Relaxed point defects in Sr4Li4AsSb3 (Pm)

Each is one defect in a periodic cell, named by the atoms that it adds and removes. Nearby atoms may have rearranged, and its site needn't be the most stable one. Unless it was free, the lattice is the bulk crystal's, which may come from another functional.

Sr in place of one Sb atom (As4Li16Sb11Sr17, charge -1), relaxed in r2SCAN:
48
Lattice="-7.9491 0 -8.3921 7.977 0 -8.4187 7.963 -9.494 -0.0133" pbc="T T T"
Sr 0.101 -2.401 -14.372
Sr 8.051 -7.133 -14.258
As 2.268 -0.052 -13.503
Li 5.206 -9.489 -13.282
As 2.296 -4.687 -13.303
Li 5.221 -4.736 -13.292
Li 2.748 -2.309 -12.127
Li 2.846 -7.136 -11.999
Sb -2.152 -2.45 -11.877
Sb 5.82 -2.31 -11.888
Sb 5.859 -7.12 -11.805
Sr 8.133 -4.543 -11.139
Sr 0.124 -0.203 -11.076
Sr 0.169 -4.741 -10.904
Sr 4.018 -4.599 -10.282
Sr -3.937 -0.145 -10.255
Sr 11.912 -9.418 -10.173
Sb 2 -7.121 -9.191
Sr 8.326 -7.114 -9.16
Sb 1.829 -2.38 -9.163
Li 5.363 -7.122 -9.116
Li 6.738 -2.371 -9.059
Li -1.194 -7.119 -8.989
Li -1.247 -2.391 -9.049
Li 1.404 -9.486 -7.718
Sb 6.252 -9.408 -7.685
Li 1.398 -4.772 -7.729
Sb 6.246 -4.84 -7.673
Sb 14.203 -9.492 -7.626
Sb -1.737 -4.753 -7.598
Li 9.625 -4.63 -7.535
Li 1.645 -0.118 -7.513
Sr 11.845 -7.126 -6.663
Sr 4.018 -2.43 -6.655
Sr -3.945 -2.308 -6.639
Sr 3.914 -7.11 -6.467
Sr 0.077 -2.343 -5.991
Sr 8.083 -7.102 -5.775
As 2.261 -4.702 -5.113
As 2.299 -0.035 -4.866
Li 5.231 -9.466 -4.818
Li 5.259 -4.774 -4.834
Li 2.52 -7.115 -3.692
Li 2.771 -2.42 -3.715
Sb 5.816 -7.135 -3.388
Sr 0.143 -0.002 -2.471
Sr 3.959 -4.849 -1.759
Sb 1.821 -2.376 -0.777

Sr in place of one Sb atom (As4Li16Sb11Sr17, charge -3), loosely relaxed in r2SCAN:
48
Lattice="-7.9491 0 -8.3921 7.977 0 -8.4187 7.963 -9.494 -0.0133" pbc="T T T"
Sr 0.104 -2.391 -14.386
Sr 8.054 -7.138 -14.282
As 2.249 -0.058 -13.507
Li 5.233 -9.468 -13.301
Li 5.224 -4.774 -13.292
As 2.303 -4.696 -13.274
Li 2.741 -2.293 -12.102
Li 2.869 -7.09 -12.05
Sb -2.126 -2.458 -11.879
Sb 5.816 -2.303 -11.891
Sb 5.877 -7.127 -11.8
Sr 8.121 -4.575 -11.1
Sr 0.147 -0.196 -11.057
Sr 0.17 -4.761 -10.863
Sr 4.028 -4.596 -10.258
Sr -3.912 -0.126 -10.271
Sr 11.915 -9.385 -10.177
Sb 1.993 -7.119 -9.173
Sr 8.378 -7.136 -9.222
Li 5.407 -7.121 -9.099
Sb 1.839 -2.374 -9.115
Li 6.699 -2.373 -9.061
Li -1.325 -7.131 -8.999
Li -1.262 -2.396 -9.041
Li 1.424 -9.473 -7.719
Sb 6.229 -9.434 -7.687
Li 1.433 -4.774 -7.698
Sb 6.256 -4.835 -7.684
Sb -1.745 -4.749 -7.593
Li 9.567 -4.618 -7.558
Sb 6.236 -0.012 -7.595
Li 1.595 -0.124 -7.511
Sr 11.788 -7.127 -6.778
Sr 4.029 -2.431 -6.619
Sr -3.956 -2.33 -6.631
Sr 3.927 -7.11 -6.469
Sr 0.055 -2.351 -5.986
Sr 8.133 -7.092 -5.79
As 2.262 -4.706 -5.099
As 2.297 -0.012 -4.851
Li 5.269 -9.466 -4.846
Li 5.31 -4.796 -4.842
Li 2.543 -7.12 -3.675
Li 2.73 -2.408 -3.692
Sb 5.817 -7.126 -3.437
Sr 8.086 -9.472 -2.458
Sr 3.955 -4.881 -1.75
Sb 1.821 -2.353 -0.797

Sr in place of one Sb atom (As4Li16Sb11Sr17, charge +2, atomic moments summing to 0.3 μB), relaxed in r2SCAN:
48
Lattice="-7.9491 0 -8.3921 7.977 0 -8.4187 7.963 -9.494 -0.0133" pbc="T T T"
Sr 7.943 -7.153 -14.423
Sr -0.011 -2.333 -14.384
As 2.212 -0.004 -13.488
As 2.201 -4.653 -13.352
Li 4.97 -9.484 -13.287
Li 5.137 -4.7 -13.204
Li 2.676 -2.365 -12.091
Li 2.715 -7.167 -12.02
Sb 5.697 -7.102 -11.926
Sb -2.263 -2.365 -11.839
Sb 5.722 -2.399 -11.815
Sr 8.032 -9.462 -11.206
Sr 8.02 -4.771 -10.914
Sr 0.048 -4.726 -10.875
Sr 3.995 -0.006 -10.317
Sr 3.947 -4.726 -10.173
Sr 4.084 -9.458 -10.055
Sb 1.749 -7.142 -9.222
Li 6.557 -6.977 -9.211
Sb 9.654 -7.216 -9.138
Li -1.416 -2.531 -9.136
Sb 1.663 -2.274 -9.118
Li 6.633 -2.343 -9.053
Li 1.267 -4.798 -7.774
Li 9.228 -4.695 -7.81
Li -6.631 -0.006 -7.754
Sb -1.808 -4.762 -7.658
Sr 7.675 -9.488 -7.563
Li 10.687 -9.493 -7.579
Sb 6.161 -4.768 -7.602
Sb 5.915 -0.015 -7.602
Sr 3.906 -7.135 -6.632
Sr 11.884 -6.91 -6.591
Sr 3.905 -2.579 -6.562
Sr -4.057 -2.39 -6.613
Sr 8.082 -6.728 -5.757
Sr 0.049 -2.746 -5.734
As 9.961 -9.489 -5.106
As 2.18 -4.834 -4.963
Li 5.157 -4.789 -4.813
Li -2.852 -0.074 -4.835
Li 2.661 -7.151 -3.716
Li 2.698 -2.324 -3.606
Sb 5.732 -7.15 -3.499
Sr 0.047 -0.015 -2.605
Sr 3.931 -4.794 -1.796
Sb 1.749 -2.355 -0.821
Li 6.621 -7.194 -0.676

Sr in place of one Sb atom (As4Li16Sb11Sr17, charge +4, atomic moments summing to 0.2 μB), loosely relaxed in r2SCAN:
48
Lattice="-7.9491 0 -8.3921 7.977 0 -8.4187 7.963 -9.494 -0.0133" pbc="T T T"
Sr 7.913 -7.157 -14.417
Sr -0.036 -2.338 -14.391
As 2.236 -0.005 -13.525
Li 5.017 -9.49 -13.312
As 2.22 -4.651 -13.339
Li 5.149 -4.706 -13.18
Li 2.681 -2.357 -12.089
Li 2.715 -7.116 -12.021
Sb 5.705 -7.138 -11.859
Sb 5.721 -2.359 -11.904
Sb -2.264 -2.356 -11.839
Sr 0.092 -0.002 -11.29
Sr 8.006 -4.761 -10.928
Sr 0.04 -4.735 -10.899
Sr 4.006 -0.007 -10.291
Sr 3.962 -4.722 -10.178
Sr -4.023 -0.007 -10.19
Sb 1.738 -7.14 -9.229
Li 6.621 -6.934 -9.224
Li -1.342 -2.553 -9.216
Sb 9.621 -7.24 -9.128
Sb 1.656 -2.264 -9.107
Li 6.626 -2.345 -9.075
Li 1.237 -4.804 -7.802
Li 9.188 -4.711 -7.814
Li -6.65 -0.005 -7.766
Sb 6.155 -4.813 -7.598
Sb -1.808 -4.692 -7.635
Sb 5.914 -0.007 -7.605
Sr 7.892 -9.492 -7.507
Li 2.881 -0.007 -7.522
Sr 3.823 -7.045 -6.601
Sr 11.901 -6.89 -6.578
Sr -4.134 -2.449 -6.603
Sr 3.931 -2.604 -6.548
Sr 8.077 -6.699 -5.692
Sr 0.108 -2.805 -5.703
As 1.997 -0.006 -5.076
As 2.189 -4.848 -4.936
Li 5.17 -4.787 -4.786
Li -3.004 -0.004 -4.764
Li 2.66 -7.156 -3.681
Li 2.685 -2.386 -3.615
Sb 5.709 -7.145 -3.5
Sr -0.004 -0.006 -2.601
Sr 3.948 -4.78 -1.791
Sb 1.716 -2.369 -0.822
Li 6.62 -7.164 -0.682

Sr in place of one Sb atom (As4Li16Sb11Sr17, charge -2, atomic moments summing to 0.3 μB), loosely relaxed in r2SCAN:
48
Lattice="-7.9491 0 -8.3921 7.977 0 -8.4187 7.963 -9.494 -0.0133" pbc="T T T"
Sr 0.114 -2.398 -14.372
Sr 8.043 -7.128 -14.266
As 2.269 -0.056 -13.491
Li 5.192 -9.466 -13.3
Li 5.198 -4.769 -13.298
As 2.295 -4.688 -13.311
Li 2.862 -7.111 -12.051
Li 10.482 -7.123 -12.076
Li 2.756 -2.309 -12.116
Sb -2.141 -2.448 -11.873
Sb 5.827 -2.31 -11.895
Sb 5.839 -7.123 -11.808
Sr 8.13 -4.567 -11.12
Sr 0.145 -0.207 -11.087
Sr 0.18 -4.763 -10.879
Sr 4.023 -4.604 -10.261
Sr -3.934 -0.12 -10.254
Sr 11.929 -9.385 -10.172
Sb 1.997 -7.114 -9.175
Sr 8.439 -7.139 -9.16
Li 5.42 -7.117 -9.103
Sb 1.836 -2.386 -9.149
Li 6.726 -2.367 -9.06
Li -1.341 -7.126 -8.984
Li -1.25 -2.391 -9.046
Li 1.426 -9.468 -7.702
Sb 6.238 -9.424 -7.685
Li 1.428 -4.774 -7.701
Sb 6.248 -4.83 -7.683
Sb -1.737 -4.738 -7.584
Li 9.549 -4.623 -7.567
Sb 6.244 -0.02 -7.582
Li 1.603 -0.118 -7.522
Sr 11.766 -7.123 -6.801
Sr 4.012 -2.441 -6.634
Sr -3.958 -2.32 -6.638
Sr 3.926 -7.113 -6.447
Sr 0.086 -2.351 -5.99
Sr 8.107 -7.084 -5.772
As 2.254 -4.701 -5.085
As 2.288 -0.038 -4.881
Li 5.276 -9.468 -4.837
Li 5.316 -4.782 -4.839
Li 2.75 -2.41 -3.694
Sb 5.833 -7.133 -3.421
Sr 8.114 -9.471 -2.469
Sr 3.959 -4.886 -1.755
Sb 1.818 -2.35 -0.786

Sr in place of one Li atom (As4Li15Sb12Sr17, charge +1), loosely relaxed in r2SCAN:
48
Lattice="-7.9491 0 -8.3921 7.977 0 -8.4187 7.963 -9.494 -0.0133" pbc="T T T"
Sr 7.92 -7.127 -14.456
Sr 0.02 -2.405 -14.324
As 2.154 -0.116 -13.538
As 2.221 -4.744 -13.398
Li 5.174 -4.733 -13.242
Li -2.787 -0.008 -13.226
Li 2.71 -7.128 -12.055
Li 2.724 -2.382 -12.072
Sb 5.833 -7.121 -11.852
Sb -2.199 -2.396 -11.83
Sb 5.762 -2.354 -11.848
Sr 0.108 -4.734 -10.959
Sr 7.971 -4.669 -10.904
Sr 0.006 -0.08 -10.887
Sr 4.039 -4.744 -10.19
Sr -3.922 -0.008 -10.175
Sr 4.116 -0.117 -10.023
Sb 1.772 -7.123 -9.233
Sb 1.792 -2.376 -9.209
Li 6.751 -7.116 -9.052
Li -1.258 -7.117 -9.05
Sb 9.731 -7.134 -9.048
Li -1.232 -2.394 -9.003
Li 6.735 -2.35 -9.016
Li 1.263 -4.73 -7.756
Li 9.253 -4.729 -7.698
Li -6.697 -0.032 -7.74
Li 1.293 -0.033 -7.676
Sb -1.77 -4.737 -7.564
Sb 6.194 -4.746 -7.626
Sb -1.77 -0.004 -7.612
Sb 6.196 -0.012 -7.581
Sr 3.996 -7.124 -6.818
Sr 11.905 -7.122 -6.578
Sr -4.032 -2.375 -6.606
Sr 3.932 -2.371 -6.617
Sr 8.013 -7.125 -5.94
Sr 0.009 -2.348 -5.917
As 2.142 -4.63 -5.113
As 10.172 -9.492 -5.002
Li 5.164 -9.487 -4.855
Li 5.166 -4.747 -4.853
Li 2.71 -2.376 -3.66
Sr 2.638 -7.133 -3.626
Sb 5.808 -7.121 -3.427
Sr 0.095 -0.013 -2.551
Sr 4.097 -4.645 -1.622
Sb 1.779 -2.375 -0.809
